Relaxed point defects in Pb4HfTi3O12 (I4mm)

Each is one defect in a periodic cell, named by the atoms that it adds and removes. Nearby atoms may have rearranged, and its site needn't be the most stable one. Unless it was free, the lattice is the bulk crystal's, which may come from another functional.

Ti in place of one O atom (Hf4O47Pb16Ti13, charge +2), loosely relaxed in r2SCAN:
80
Lattice="-7.8724 7.8724 0 7.8724 7.8724 0 0 7.8724 -8.5682" pbc="T T T"
Ti -3.889 11.775 -8.526
Ti 0.002 19.626 -8.458
Ti -3.921 15.707 -8.434
Ti 3.993 15.808 -8.358
Hf 0.009 7.897 -8.304
Ti 0.011 11.801 -8.286
Ti 3.987 11.635 -8.216
Hf -0.055 15.74 -8.202
O 2.008 15.779 -8.156
O 1.982 19.636 -8.178
O -3.953 13.748 -8.107
O 3.896 13.826 -8.102
O -0.023 21.567 -8.119
O -0.004 9.918 -7.979
O -1.995 11.813 -8.029
O 1.97 11.93 -8.032
O -0.052 13.73 -7.96
O -5.813 15.734 -7.974
O 3.965 17.748 -8.028
O -1.986 19.658 -8.018
O 5.866 15.76 -7.949
O -3.967 17.665 -7.915
O -0.076 17.781 -7.932
O -2.109 15.751 -7.804
Pb -5.869 13.545 -6.75
Pb 5.864 13.707 -6.466
Pb 2.078 17.744 -6.454
Pb -2.022 9.942 -6.415
Pb -2.024 13.624 -6.361
Pb 2.088 13.687 -6.294
Pb -1.854 17.794 -6.292
Pb 2.016 9.622 -6.211
O 0.048 7.948 -6.024
O 3.961 11.901 -6.022
O -0.018 19.697 -5.953
O -3.939 11.859 -5.928
O -0.084 11.865 -5.899
O 0.058 15.802 -5.914
O 3.834 15.765 -5.95
O -4.79 15.517 -5.177
Ti 0.06 4.054 -4.179
Ti -3.99 7.885 -4.155
Ti -0.238 7.996 -4.237
Ti 2.038 6.437 -4.076
Ti 0.025 11.837 -4.114
Ti 0.044 15.794 -4.107
Hf -3.911 11.807 -3.97
Hf 3.951 11.818 -4.017
O 0.045 6.049 -3.904
O -2.099 7.868 -3.771
O 4.028 9.811 -3.78
O -0.053 9.852 -3.827
O 1.918 11.818 -3.803
O -5.944 12.125 -3.768
O -1.855 15.675 -3.808
O 0.077 17.787 -3.784
O -4.04 9.802 -3.735
O -1.903 11.872 -3.697
O 6.02 11.899 -3.742
O 0.058 13.785 -3.731
O 3.872 13.855 -3.744
O 1.962 15.744 -3.708
Ti 4.149 7.965 -3.601
O -3.943 13.821 -3.453
Pb -1.876 6.015 -2.157
Pb 1.76 9.334 -2.202
Pb 1.942 13.78 -2.205
Pb -5.937 9.726 -2.103
Pb -1.92 9.794 -2.082
Pb 6.2 10.026 -2.088
Pb -1.75 13.75 -2.071
O 4.044 11.827 -1.723
O 0.03 15.837 -1.703
O -3.902 7.92 -1.612
O -0.26 7.967 -1.601
O 4.085 7.975 -1.596
O -0.093 11.761 -1.648
O 0.016 3.956 -1.515
O -4.02 11.743 -1.494
Pb 2.226 5.654 -1.265

Ti in place of one O atom (Hf4O47Pb16Ti13, charge +4), loosely relaxed in r2SCAN:
80
Lattice="-7.8724 7.8724 0 7.8724 7.8724 0 0 7.8724 -8.5682" pbc="T T T"
Ti -3.843 11.733 -8.489
Ti -3.919 15.752 -8.483
Hf 0.018 7.885 -8.41
Ti 3.993 15.743 -8.404
Ti -0.052 19.64 -8.422
Ti 3.921 11.697 -8.25
Hf -0.036 15.742 -8.273
Ti 0.042 11.737 -8.226
O -3.901 13.747 -8.187
O 1.986 19.59 -8.217
O -1.956 11.75 -8.055
O 3.925 13.821 -8.101
O 2.026 15.778 -8.119
O -1.997 19.665 -8.072
O -0.006 21.591 -8.12
O 1.984 11.905 -8.006
O -0.035 13.717 -8.047
O -5.821 15.727 -8.013
O -3.952 17.686 -7.974
O 3.976 17.709 -8.035
O -2.086 15.765 -7.897
O 5.895 15.765 -7.946
O -0.063 17.776 -7.945
O 0.037 9.838 -7.814
Pb -5.796 13.534 -6.924
Pb 2.067 17.703 -6.473
Pb -2.067 9.891 -6.391
Pb -1.993 13.655 -6.422
Pb 5.848 13.703 -6.435
Pb 2.079 13.751 -6.359
Pb -1.941 17.782 -6.386
Pb 1.993 9.564 -6.142
O -3.875 11.852 -6.002
O 4.004 11.909 -6.024
O 0.057 15.745 -5.955
O -0.084 11.903 -5.891
O 3.854 15.755 -5.906
O -0.115 19.748 -5.946
O 0.601 7.681 -5.361
O -4.62 15.538 -5.28
Ti 1.874 6.428 -4.352
Ti 0.005 3.932 -4.184
Ti 0.054 15.758 -4.158
Ti -3.981 7.898 -4.127
Hf 3.951 11.838 -4.052
Ti 0.001 11.865 -4.117
Hf -3.948 11.834 -4.047
O -5.983 12.111 -3.976
O -2.054 7.831 -3.819
O -4.006 9.839 -3.76
O -0.049 9.904 -3.769
O -1.904 15.672 -3.849
O 0.032 17.775 -3.837
Ti -0.226 8.038 -3.712
Ti 4.147 7.962 -3.685
O 3.941 9.818 -3.731
O 1.91 11.808 -3.718
O -1.944 11.948 -3.683
O 6.001 11.935 -3.689
O 0.046 13.811 -3.718
O 3.874 13.854 -3.69
O 1.947 15.764 -3.749
O 0.148 5.982 -3.568
O -4.224 13.873 -3.504
Pb 1.953 13.794 -2.193
Pb -1.955 5.897 -2.073
Pb -5.914 9.748 -2.11
Pb 1.923 9.813 -2.077
Pb 6.159 9.998 -2.059
Pb -2.06 9.992 -1.994
Pb -1.782 13.743 -2.05
O -0.005 15.876 -1.754
O -3.927 7.973 -1.665
O -0.149 8.018 -1.693
O 4.033 11.759 -1.704
O 4.027 7.943 -1.644
O -0.107 11.752 -1.628
O 0.074 3.803 -1.462
O -4.048 11.753 -1.544
Pb 2.032 5.654 -1.414

Ti in place of one O atom (Hf4O47Pb16Ti13, charge +6), relaxed in r2SCAN:
80
Lattice="-7.8724 7.8724 0 7.8724 7.8724 0 0 7.8724 -8.5682" pbc="T T T"
Ti -3.811 11.68 -8.511
Hf 0.085 7.865 -8.351
Ti -0.012 19.652 -8.394
Ti 0.04 11.74 -8.307
Ti 4.012 11.767 -8.298
O -3.859 13.739 -8.255
Ti 4.023 15.702 -8.274
Hf -0.027 15.758 -8.313
O 2.032 15.746 -8.15
O 2.013 19.596 -8.205
O -1.929 11.714 -8.126
O -0.02 13.706 -8.148
O -3.916 17.713 -8.076
O 3.989 17.667 -8.096
O 0.067 21.578 -8.054
O 1.998 11.857 -8.023
O 3.918 13.792 -8.043
O -5.733 15.716 -8.006
O -0.035 17.782 -7.958
O -1.954 19.707 -8.044
O 5.937 15.721 -7.884
O -2.079 15.754 -7.902
O 0.085 9.836 -7.815
Pb -5.651 13.537 -6.921
Pb -1.944 13.676 -6.482
Pb 2.069 17.711 -6.464
Pb -2.02 9.883 -6.38
Pb 2.04 9.888 -6.377
Pb -1.919 17.774 -6.376
Pb 2.103 13.723 -6.326
Pb 6.008 13.715 -6.328
O -3.871 11.781 -6.117
O 3.953 11.824 -6.033
O 0.004 15.718 -5.97
O 3.857 15.777 -5.976
O -0.016 11.903 -5.938
O -0.088 19.732 -5.885
O 0.529 7.492 -5.425
Ti 1.646 6.338 -4.361
Ti -3.972 7.903 -4.183
Hf -3.924 11.898 -4.173
Ti 0.004 11.89 -4.165
O -4.185 14.068 -4.233
Ti 0.028 15.732 -4.176
Ti -0.01 3.867 -4.117
Hf 3.96 11.77 -4.061
O -5.959 12.197 -3.955
O -2.013 7.919 -3.919
O 3.861 9.69 -3.881
O -4.004 9.888 -3.837
O -0.048 9.938 -3.815
O -1.937 11.99 -3.754
O 3.927 13.841 -3.787
O -1.943 15.72 -3.778
O 1.968 15.763 -3.804
O 0.079 17.734 -3.82
Ti -0.217 8.113 -3.701
O 1.91 11.817 -3.732
O 5.987 11.818 -3.691
O 0.059 13.821 -3.745
O 0.036 5.898 -3.497
Ti 4.093 7.913 -3.436
O 1.952 7.809 -3.316
Pb -5.873 9.74 -2.161
Pb 2.016 13.836 -2.24
Pb -1.973 5.883 -2.09
Pb -2.105 10.036 -2.059
Pb 6.196 9.909 -2.036
Pb 1.874 10.015 -2.007
Pb -1.673 13.729 -2.004
O -3.875 7.973 -1.76
O -0.245 8.033 -1.728
O 3.99 11.683 -1.742
O 0.034 15.836 -1.703
O 4.129 7.78 -1.593
O -0.075 11.77 -1.612
O -3.959 11.899 -1.587
O 0.105 3.762 -1.532
Pb 2.015 5.676 -1.364
Ti -3.875 7.908 0.001

Ti in place of one O atom (Hf4O47Pb16Ti13, charge +3, atomic moments summing to 0.9 μB), loosely relaxed in r2SCAN:
80
Lattice="-7.8724 7.8724 0 7.8724 7.8724 0 0 7.8724 -8.5682" pbc="T T T"
Ti -3.886 11.772 -8.527
Ti -0.001 19.628 -8.455
Ti -3.918 15.708 -8.437
Ti 3.989 15.796 -8.376
Hf 0.006 7.888 -8.291
Ti 0.009 11.797 -8.282
Ti 3.987 11.645 -8.227
Hf -0.046 15.736 -8.209
O 2.016 15.798 -8.175
O 1.983 19.62 -8.185
O -3.955 13.747 -8.108
O 3.885 13.825 -8.125
O -0.028 21.564 -8.112
O -0.008 9.911 -7.972
O -1.993 11.812 -8.038
O 1.972 11.913 -8.03
O -0.037 13.726 -7.968
O -5.812 15.741 -7.968
O 5.854 15.754 -7.951
O 3.97 17.743 -8.041
O -1.987 19.667 -8.036
O -3.962 17.668 -7.922
O -0.083 17.783 -7.943
O -2.105 15.749 -7.806
Pb -5.868 13.527 -6.789
Pb 5.856 13.695 -6.462
Pb 2.087 17.746 -6.452
Pb -2.043 9.947 -6.419
Pb -2.02 13.617 -6.372
Pb 2.086 13.674 -6.298
Pb -1.881 17.792 -6.317
Pb 2.019 9.651 -6.222
O 0.047 7.948 -5.991
O 3.963 11.902 -6.016
O -3.93 11.863 -5.915
O -0.075 11.863 -5.897
O 0.079 15.798 -5.916
O 3.832 15.763 -5.945
O -0.031 19.686 -5.939
O -4.781 15.51 -5.145
Ti 0.043 3.989 -4.173
Ti -3.993 7.885 -4.157
Ti -0.249 8 -4.213
Ti 2.035 6.4 -4.097
Ti 0.025 11.837 -4.116
Ti 0.069 15.769 -4.118
Hf -3.911 11.795 -3.953
Hf 3.956 11.829 -4.015
O 0.084 6.06 -3.905
O -2.083 7.883 -3.782
O 4.014 9.81 -3.78
O -0.036 9.855 -3.821
O 1.92 11.838 -3.797
O -5.953 12.141 -3.81
O -1.869 15.707 -3.848
O 0.08 17.788 -3.781
O -4.049 9.803 -3.736
O -1.906 11.89 -3.697
O 6.029 11.921 -3.737
O 0.044 13.804 -3.727
O 3.887 13.864 -3.734
O 1.959 15.745 -3.712
Ti 4.194 7.984 -3.61
O -4.002 13.84 -3.422
Pb 1.756 9.378 -2.183
Pb 1.944 13.773 -2.182
Pb -1.858 6.001 -2.132
Pb -5.92 9.708 -2.08
Pb -1.933 9.792 -2.06
Pb 6.223 10.018 -2.044
Pb -1.737 13.724 -2.037
O -0.089 11.762 -1.65
O 4.045 11.823 -1.727
O 0.012 15.846 -1.693
O -3.899 7.928 -1.616
O -0.256 7.987 -1.609
O 4.089 7.984 -1.628
O 0.02 3.946 -1.516
O -4.04 11.746 -1.505
Pb 2.17 5.646 -1.272

Ti in place of one O atom (Hf4O47Pb16Ti13, charge +5, atomic moments summing to 0.8 μB), relaxed in r2SCAN:
80
Lattice="-7.8724 7.8724 0 7.8724 7.8724 0 0 7.8724 -8.5682" pbc="T T T"
Ti -3.825 11.736 -8.46
Ti -3.914 15.755 -8.5
Hf 0.009 7.891 -8.433
Ti 3.972 15.74 -8.421
Ti -0.077 19.649 -8.38
Hf -0.016 15.738 -8.304
Ti 0.048 11.722 -8.224
Ti 3.916 11.675 -8.229
O -3.898 13.755 -8.198
O 1.984 19.579 -8.226
O -1.949 11.755 -8.075
O 3.918 13.815 -8.105
O 2.031 15.775 -8.076
O 3.973 17.708 -8.052
O -1.998 19.671 -8.081
O -0.003 21.601 -8.114
O 1.986 11.899 -8.013
O -0.024 13.71 -8.049
O -5.822 15.717 -8.015
O -2.067 15.758 -7.951
O 5.881 15.761 -7.986
O -3.944 17.671 -7.965
O -0.055 17.771 -7.962
O 0.033 9.828 -7.812
Pb -5.788 13.548 -6.937
Pb 2.064 17.711 -6.465
Pb -2.068 9.864 -6.397
Pb -1.968 13.679 -6.432
Pb 5.827 13.73 -6.431
Pb 2.066 13.753 -6.353
Pb -1.933 17.74 -6.383
Pb 1.991 9.553 -6.118
O -3.847 11.844 -6.036
O 4.012 11.909 -6.029
O 0.043 15.743 -5.963
O -0.145 19.737 -5.965
O -0.089 11.902 -5.896
O 3.87 15.754 -5.906
O 0.632 7.671 -5.285
O -4.666 15.535 -5.206
Ti 1.867 6.332 -4.355
Ti -0.009 3.914 -4.203
Ti 0.054 15.748 -4.168
Ti -3.99 7.896 -4.129
Hf -3.938 11.833 -4.086
Hf 3.95 11.829 -4.061
Ti -0.005 11.858 -4.128
O -5.982 12.111 -4.037
O -1.915 15.707 -3.865
O 0.037 17.776 -3.851
O -2.045 7.877 -3.822
O -4.011 9.844 -3.768
O -0.002 9.909 -3.759
O 1.95 15.759 -3.777
Ti -0.258 8.048 -3.678
Ti 4.166 7.966 -3.654
O 3.887 9.814 -3.717
O -1.94 11.925 -3.67
O 1.908 11.854 -3.692
O 5.995 11.917 -3.681
O 0.021 13.818 -3.728
O 3.907 13.858 -3.692
O 0.151 5.968 -3.544
O -4.225 13.853 -3.497
Pb 1.961 13.838 -2.205
Pb -1.954 5.859 -2.065
Pb -5.914 9.757 -2.118
Pb 6.164 10.001 -2.053
Pb -2.093 10.015 -1.99
Pb -1.779 13.727 -2.048
Pb 1.9 10.083 -1.947
O -0.001 15.875 -1.777
O 3.942 7.921 -1.667
O -3.936 7.986 -1.683
O -0.025 7.99 -1.727
O 4.011 11.755 -1.691
O -0.089 11.753 -1.604
O 0.077 3.787 -1.463
O -4.042 11.726 -1.532
Pb 2.053 5.626 -1.392

Ti in place of one Pb atom (Hf4O48Pb15Ti13, charge +2), loosely relaxed in r2SCAN:
80
Lattice="-7.8724 7.8724 0 7.8724 7.8724 0 0 7.8724 -8.5682" pbc="T T T"
Ti 4.103 11.97 -8.536
Ti -3.96 11.784 -8.415
Ti -0.077 11.842 -8.354
Ti -3.905 15.672 -8.346
Hf 0.008 15.751 -8.3
Ti 3.966 15.757 -8.327
Ti 0.016 19.706 -8.326
Hf 0.079 7.949 -8.15
O 2.096 11.793 -8.114
O -3.958 17.844 -8.101
O -1.952 11.786 -8.012
O 0.075 13.716 -7.997
O -3.956 13.795 -8.014
O 3.978 13.772 -7.951
O -2.029 15.836 -8
O 3.941 17.749 -8.02
O 2.001 19.693 -8.021
O 2.042 15.755 -7.943
O 5.914 15.847 -7.928
O 0.013 17.786 -7.942
O -1.973 19.718 -7.94
O 0.085 21.659 -7.925
O 0.328 10.006 -7.742
O -5.743 16.08 -7.734
Ti 2.301 10.183 -7.181
Pb 1.966 13.756 -6.384
Pb -1.985 17.706 -6.382
Pb 2.022 17.759 -6.407
Pb -2.097 9.91 -6.312
Pb -5.821 13.64 -6.31
Pb -2.052 13.686 -6.328
Pb 5.993 13.851 -6.31
O -3.914 11.842 -5.957
O -0.082 7.803 -5.87
O 0.077 11.922 -5.86
O -0.028 15.726 -5.938
O -3.815 15.809 -5.862
O 3.99 15.81 -5.886
O 0.059 19.739 -5.883
O 3.212 11.104 -5.812
Ti -0.018 3.933 -4.111
Ti -3.935 7.852 -4.116
Ti 0.024 7.894 -4.085
Ti 3.948 7.882 -4.104
Ti 0.018 11.81 -4.102
Ti 0.01 15.75 -4.144
Hf 3.818 11.69 -3.951
Hf -3.925 11.816 -3.977
O 5.897 11.787 -3.839
O 3.876 13.774 -3.831
O 1.965 15.774 -3.782
O 0.006 17.712 -3.779
O -0.029 5.894 -3.724
O -1.985 7.829 -3.718
O 1.951 7.854 -3.749
O -3.889 9.778 -3.714
O -0.037 9.822 -3.748
O -5.967 11.847 -3.709
O -1.875 11.858 -3.747
O 0.04 13.825 -3.724
O -3.913 13.867 -3.742
O -1.919 15.765 -3.722
O 3.946 9.721 -3.5
O 1.847 11.798 -3.483
Pb -1.94 5.91 -2.212
Pb 1.889 5.97 -2.162
Pb -5.989 9.743 -2.184
Pb -1.897 9.747 -2.157
Pb 1.877 9.736 -2.085
Pb 5.979 9.743 -2.108
Pb 1.895 13.845 -2.116
Pb -1.84 13.877 -2.146
O 0.001 7.88 -1.691
O -3.795 11.945 -1.725
O 3.944 11.82 -1.638
O -0.057 3.878 -1.548
O -4.017 7.832 -1.538
O 3.955 7.809 -1.505
O -0.085 11.84 -1.502
O 0.12 15.87 -1.543

Ti in place of one Pb atom (Hf4O48Pb15Ti13, charge +1, atomic moments summing to 0.9 μB), loosely relaxed in r2SCAN:
80
Lattice="-7.8724 7.8724 0 7.8724 7.8724 0 0 7.8724 -8.5682" pbc="T T T"
Ti 4.034 11.902 -8.509
Ti -3.951 11.793 -8.401
Ti -0.042 11.836 -8.374
Ti -3.91 15.706 -8.368
Ti 3.965 15.736 -8.319
Hf 0.008 15.752 -8.285
Ti -0.005 19.705 -8.317
Hf 0.082 7.952 -8.153
O 2.039 11.865 -8.14
O -3.885 17.782 -8.132
O -1.955 11.792 -8.003
O 0.029 13.723 -7.975
O -3.95 13.79 -8.004
O -2.022 15.783 -7.972
O 3.942 17.748 -8.016
O 2 19.695 -8.018
O 3.994 13.774 -7.94
O 2.043 15.752 -7.948
O 5.906 15.84 -7.931
O 0.007 17.787 -7.947
O -1.973 19.733 -7.929
O 0.077 21.652 -7.93
O 0.268 9.996 -7.812
O -5.751 16.017 -7.805
Ti 2.318 10.195 -7.109
Pb -2.065 9.917 -6.351
Pb -2.041 13.702 -6.376
Pb 1.975 13.727 -6.406
Pb 5.971 13.83 -6.358
Pb -2.013 17.717 -6.4
Pb 2.037 17.773 -6.412
Pb -5.819 13.671 -6.348
O -3.927 11.831 -5.954
O -0.058 7.824 -5.875
O -0.022 15.726 -5.925
O 3.98 15.804 -5.879
O 0.053 19.731 -5.876
O 3.355 11.241 -5.842
O 0.102 11.888 -5.844
O -3.853 15.838 -5.845
Ti -0.014 3.935 -4.107
Ti -3.932 7.856 -4.111
Ti 0.022 7.891 -4.096
Ti 3.937 7.887 -4.09
Ti 0.02 11.8 -4.089
Ti 0.007 15.747 -4.14
Hf -3.925 11.816 -3.976
Hf 3.841 11.712 -3.942
O 5.909 11.796 -3.832
O 3.881 13.785 -3.823
O 1.963 15.775 -3.769
O 0.004 17.712 -3.766
O -0.021 5.9 -3.722
O -1.978 7.836 -3.721
O 1.951 7.863 -3.729
O -3.898 9.779 -3.707
O -0.028 9.823 -3.731
O -5.966 11.838 -3.698
O -1.879 11.85 -3.737
O 0.037 13.821 -3.713
O -3.922 13.864 -3.731
O -1.925 15.761 -3.711
O 3.943 9.733 -3.501
O 1.859 11.796 -3.487
Pb -1.93 5.922 -2.201
Pb 1.898 5.967 -2.154
Pb -5.998 9.737 -2.189
Pb -1.9 9.754 -2.154
Pb 1.877 9.736 -2.068
Pb 5.981 9.745 -2.101
Pb 1.897 13.847 -2.11
Pb -1.863 13.856 -2.135
O -0.008 7.875 -1.676
O -3.836 11.903 -1.711
O -0.063 3.901 -1.573
O -3.988 7.826 -1.566
O 3.948 11.826 -1.623
O 0.091 15.845 -1.557
O 3.957 7.81 -1.504
O -0.081 11.838 -1.5

Pb in place of one O atom (Hf4O47Pb17Ti12, charge +2, atomic moments summing to 1.4 μB), loosely relaxed in r2SCAN:
80
Lattice="-7.8724 7.8724 0 7.8724 7.8724 0 0 7.8724 -8.5682" pbc="T T T"
Ti -3.955 11.807 -8.425
Ti 0.03 11.808 -8.416
Ti 4.01 11.807 -8.353
Ti -3.974 15.697 -8.326
Ti 3.899 15.792 -8.326
Hf -0.005 7.829 -8.245
Hf -0.005 15.785 -8.245
O -0.018 9.884 -8.074
O -2.021 11.807 -8.117
O 1.962 11.809 -8.107
O -0.019 13.731 -8.074
O -3.965 13.748 -7.991
O 3.917 13.789 -8.035
O 5.817 15.712 -8.033
O -2.056 15.779 -8.034
O -3.957 17.699 -8.033
O 3.907 17.74 -7.99
O -5.855 15.711 -7.938
O 2.017 15.779 -7.937
O -0.02 17.806 -7.86
O 1.951 19.681 -7.901
O -0.022 21.554 -7.864
O -2.014 19.679 -7.814
Ti 0.084 19.68 -7.554
Pb 2.017 9.932 -6.484
Pb -2 9.961 -6.454
Pb -2.001 13.654 -6.454
Pb 2.017 13.684 -6.484
Pb 5.738 13.809 -6.353
Pb -2.132 17.677 -6.352
Pb -5.688 13.8 -6.262
Pb 2.183 17.685 -6.263
O -0.06 11.808 -6.157
O -0.053 7.816 -5.954
O 3.868 11.81 -5.986
O -0.052 15.801 -5.954
O -3.948 15.71 -5.912
O 3.924 15.776 -5.912
O -3.863 11.811 -5.844
O -0.007 19.682 -5.726
Ti 0.06 11.81 -4.37
Ti -0.023 7.927 -4.175
Ti -0.023 15.69 -4.175
Ti -3.958 7.855 -4.133
Ti 3.914 7.89 -4.134
O 0.064 9.809 -4.007
Hf 3.907 11.807 -4.028
O 0.064 13.806 -4.01
Ti 0.047 3.937 -3.86
Hf -3.835 11.807 -3.865
O 1.888 11.807 -3.851
O -1.971 7.83 -3.754
O 1.963 7.836 -3.782
O -1.971 15.785 -3.755
O 1.963 15.779 -3.782
O 0.009 5.897 -3.664
O -3.919 9.749 -3.67
O 3.919 9.77 -3.745
O -1.773 11.807 -3.701
O 3.918 13.846 -3.743
O -3.919 13.867 -3.668
O 0.009 17.72 -3.668
O -5.913 11.809 -3.615
O 5.946 11.81 -3.641
Pb 1.916 9.674 -2.21
Pb 1.919 13.942 -2.209
Pb -1.891 5.891 -2.127
Pb 1.881 6.006 -2.113
Pb -5.994 9.738 -2.113
Pb 5.983 9.852 -2.13
Pb -2.156 9.373 -1.986
Pb -2.157 14.241 -1.984
O -0.024 3.935 -1.666
O 0.016 7.979 -1.663
O 0.015 15.639 -1.664
O -4.009 7.819 -1.559
O 3.864 7.926 -1.559
O -3.745 11.808 -1.589
Pb -0.428 11.817 -1.649
O 3.832 11.809 -1.637

Pb in place of one O atom (Hf4O47Pb17Ti12, charge +4), loosely relaxed in r2SCAN:
80
Lattice="-7.8724 7.8724 0 7.8724 7.8724 0 0 7.8724 -8.5682" pbc="T T T"
Ti -3.903 11.807 -8.404
Ti 0.012 11.808 -8.414
Hf 0.008 7.811 -8.263
Ti 3.917 11.808 -8.309
Ti -3.947 15.714 -8.331
Hf 0.009 15.803 -8.266
Ti 3.927 15.775 -8.333
O 1.986 11.808 -8.18
O -1.967 11.808 -8.055
O -0.002 9.884 -8.05
O -0.002 13.732 -8.05
O -3.911 13.757 -7.985
O 3.921 13.783 -8.023
O -5.839 15.696 -8.007
O 5.836 15.706 -7.97
O -2.036 15.781 -7.971
O 2.034 15.791 -8.01
O -3.952 17.704 -8.022
O 3.961 17.73 -7.984
O -0.044 17.868 -8.03
O 2.015 19.68 -7.954
O -0.046 21.491 -8.032
O -1.994 19.68 -7.826
Ti 0.224 19.68 -7.555
Pb 1.996 9.885 -6.478
Pb 1.997 13.73 -6.477
Pb -1.961 9.921 -6.441
Pb -1.963 13.694 -6.444
Pb 5.756 13.8 -6.371
Pb -2.114 17.688 -6.373
Pb -5.608 13.812 -6.254
Pb 2.263 17.674 -6.253
O 0.051 11.809 -6.067
O 3.821 11.809 -6.005
O 0.006 7.817 -5.948
O -3.947 11.807 -5.869
O -3.995 15.75 -5.926
O 3.879 15.738 -5.925
O 0.007 15.799 -5.95
O 0.138 19.679 -5.755
Ti 0.024 11.809 -4.306
Ti 0.014 7.891 -4.166
Ti 0.014 15.728 -4.168
Ti -3.997 7.824 -4.148
Ti 3.876 7.922 -4.149
Hf 3.886 11.809 -4.045
Ti 0.069 3.937 -3.878
O 0.023 9.816 -3.861
Hf -3.851 11.807 -3.907
O 0.021 13.802 -3.86
O -1.99 7.782 -3.804
O -1.816 11.809 -3.811
O -1.991 15.836 -3.809
O 0.031 5.888 -3.691
O 1.948 7.857 -3.75
O -3.93 9.731 -3.705
O 3.844 9.79 -3.726
O 5.939 11.808 -3.72
O 3.846 13.828 -3.724
O -3.932 13.886 -3.707
O 1.948 15.76 -3.749
O 0.03 17.727 -3.691
O 1.837 11.809 -3.625
O -5.908 11.809 -3.531
Pb 1.907 9.75 -2.18
Pb 1.909 13.866 -2.181
Pb -1.894 5.816 -2.116
Pb 1.891 6.017 -2.098
Pb -2.115 9.213 -2.118
Pb -5.986 9.729 -2.096
Pb 5.979 9.927 -2.116
Pb -2.117 14.411 -2.128
O -0.074 3.935 -1.657
O -0.063 7.899 -1.678
O -0.065 15.717 -1.676
O -3.908 7.824 -1.581
O 3.964 7.922 -1.583
O -3.584 11.81 -1.561
O 3.926 11.809 -1.619
Pb -1.201 11.799 -1.419

Pb in place of one O atom (Hf4O47Pb17Ti12, charge -2), loosely relaxed in r2SCAN:
80
Lattice="-7.8724 7.8724 0 7.8724 7.8724 0 0 7.8724 -8.5682" pbc="T T T"
Ti -3.967 11.788 -8.431
Ti 0.009 11.812 -8.39
Ti 3.905 11.827 -8.421
Ti 0.008 19.677 -8.392
Ti -3.954 15.748 -8.295
O -2.051 15.734 -8.296
Ti 3.944 15.746 -8.292
Hf 0.005 7.873 -8.201
Hf -0.052 15.743 -8.2
O -1.994 11.792 -8.096
O -3.97 13.716 -8.086
O 5.841 15.743 -8.107
O -3.961 17.768 -8.085
O 1.966 19.601 -8.057
O -1.994 19.7 -8.092
O 0.009 9.924 -8.014
O 1.968 11.879 -8.046
O 3.916 17.73 -7.95
O 0.011 21.566 -8.008
O -0.012 13.703 -7.915
O 3.915 13.76 -7.944
O -0.019 17.783 -7.928
O 2.005 15.745 -7.817
O -5.851 15.746 -7.711
Pb -2.058 9.934 -6.413
Pb -2.04 13.575 -6.43
Pb -5.864 13.66 -6.365
Pb 2.013 13.692 -6.402
Pb 5.816 13.69 -6.409
Pb 2.012 17.796 -6.404
Pb -2.031 17.922 -6.425
Pb 2.007 9.948 -6.349
O -3.467 15.746 -6.172
O -0.437 7.887 -6.019
O -3.899 11.826 -5.932
O 3.981 11.791 -5.934
O -0.121 15.749 -5.889
O -0.085 11.781 -5.841
O 4.052 15.748 -5.823
O -0.082 19.696 -5.846
Ti -3.298 15.747 -4.386
Ti -0.436 7.878 -4.216
Ti -0.019 4.026 -4.058
Pb 2.068 7.849 -4.082
Ti -3.996 7.874 -4.056
Ti -0.02 11.726 -4.054
Ti 0.097 15.748 -4.11
Hf 3.928 11.745 -3.952
Hf -3.948 11.876 -3.952
O 4.415 9.747 -3.896
O -3.44 13.868 -3.899
O -0.344 5.932 -3.826
O -0.325 9.815 -3.798
O 1.898 11.536 -3.759
O -5.978 12.083 -3.754
O 1.974 15.74 -3.789
O -4.007 9.827 -3.69
O 0.075 13.749 -3.721
O 3.876 13.793 -3.694
O 0.082 17.738 -3.718
O -1.922 11.794 -3.56
O 5.955 11.807 -3.56
O -2.203 7.879 -3.41
O -1.653 15.748 -3.399
Pb -5.969 9.74 -2.06
Pb 6.034 9.862 -2.096
Pb -1.838 13.759 -2.096
Pb 1.908 13.884 -2.062
Pb -1.968 5.918 -2.043
Pb -1.973 9.84 -2.042
Pb 1.878 6.023 -1.89
Pb 1.861 9.714 -1.924
O 3.896 11.689 -1.66
O -3.977 11.928 -1.653
O 0.008 4.003 -1.591
O 0.038 7.858 -1.585
O 0.004 11.754 -1.593
O 0.329 15.743 -1.578
O -4.275 7.872 -1.503
O 3.871 7.867 -1.455
